Relaxed structures: Fm-3m Au(100) on Pm-3m Ti3AlC(100)

2 cells of Au(100) on 1 of Ti3AlC(100), with [010] along [010]; the film is strained by +1.2% and +1.2% in the plane and −2.2% along its normal. The learned potential PET-MAD placed the film on the substrate, for up to three pairs of terminations. DFT then relaxed up to 6 Å on each side of the interface, with the rest of the substrate held and the rest of the film rigid, and the same atoms of each slab alone.

The interface (Al3Au12C3Ti9), relaxed in r2SCAN+rVV10:
27
Lattice="4.163 0 0 0 4.163 0 0 0 35.84" pbc="T T F"
C 2.081 2.08 6.757
Ti 4.162 2.081 7.044
Ti 2.08 4.161 7.044
Al 4.162 0.001 8.944
Ti 2.08 2.081 8.973
C 2.078 2.08 11.029
Ti 4.159 2.078 11.039
Ti 2.083 4.162 11.041
Ti 2.081 2.08 13.119
Al 4.162 4.161 13.112
C 2.08 2.081 15.19
Ti 4.162 2.081 15.2
Ti 2.08 4.162 15.2
Al 4.162 0 17.234
Ti 2.081 2.082 17.256
Au 2.08 0.001 19.014
Au 4.162 2.082 19.014
Au 4.162 0.003 21.101
Au 2.081 2.084 21.068
Au 2.081 0.004 23.072
Au 0 2.086 23.072
Au 4.162 0.004 25.063
Au 2.081 2.085 25.063
Au 4.159 2.08 27.086
Au 2.077 4.161 27.086
Au 2.078 2.08 29.072
Au 4.16 4.162 29.072

The strained slab of Fm-3m Au(100) alone (Au12), relaxed in r2SCAN+rVV10:
12
Lattice="4.163 0 0 0 4.163 0 0 0 23.04" pbc="T T F"
Au 2.083 0.007 6.543
Au 0.004 2.088 6.543
Au 0 0.008 8.533
Au 2.084 2.09 8.533
Au 2.082 0.01 10.525
Au 0.002 2.091 10.525
Au 0.001 0.011 12.524
Au 2.083 2.092 12.524
Au 2.079 0.005 14.547
Au 4.16 2.087 14.547
Au 4.161 0.006 16.533
Au 2.08 2.087 16.533

The interface (Al3Au12C3Ti9), relaxed in r2SCAN+rVV10:
27
Lattice="4.163 0 0 0 4.163 0 0 0 35.84" pbc="T T F"
Ti 2.081 2.083 6.692
Al 0.003 0.002 6.775
Ti 0 2.081 8.715
C 2.082 2.081 8.706
Ti 2.085 4.162 8.717
Al 0.001 0.003 10.789
Ti 2.084 2.082 10.782
Ti 2.084 0.003 12.844
Ti 0.002 2.084 12.844
C 2.083 2.084 12.867
Ti 2.084 2.085 14.926
Al 0.002 0.004 14.96
C 2.083 2.086 16.99
Ti 2.083 0.005 17.134
Ti 0.001 2.087 17.134
Au 0.002 0.006 18.944
Au 2.083 2.088 19.191
Au 2.083 0.007 21.118
Au 0.001 2.089 21.118
Au 0.001 0.009 23.118
Au 2.083 2.09 23.102
Au 2.083 0.009 25.105
Au 0.001 2.091 25.105
Au 4.16 0.004 27.128
Au 2.079 2.085 27.128
Au 2.08 0.004 29.114
Au 4.161 2.086 29.114
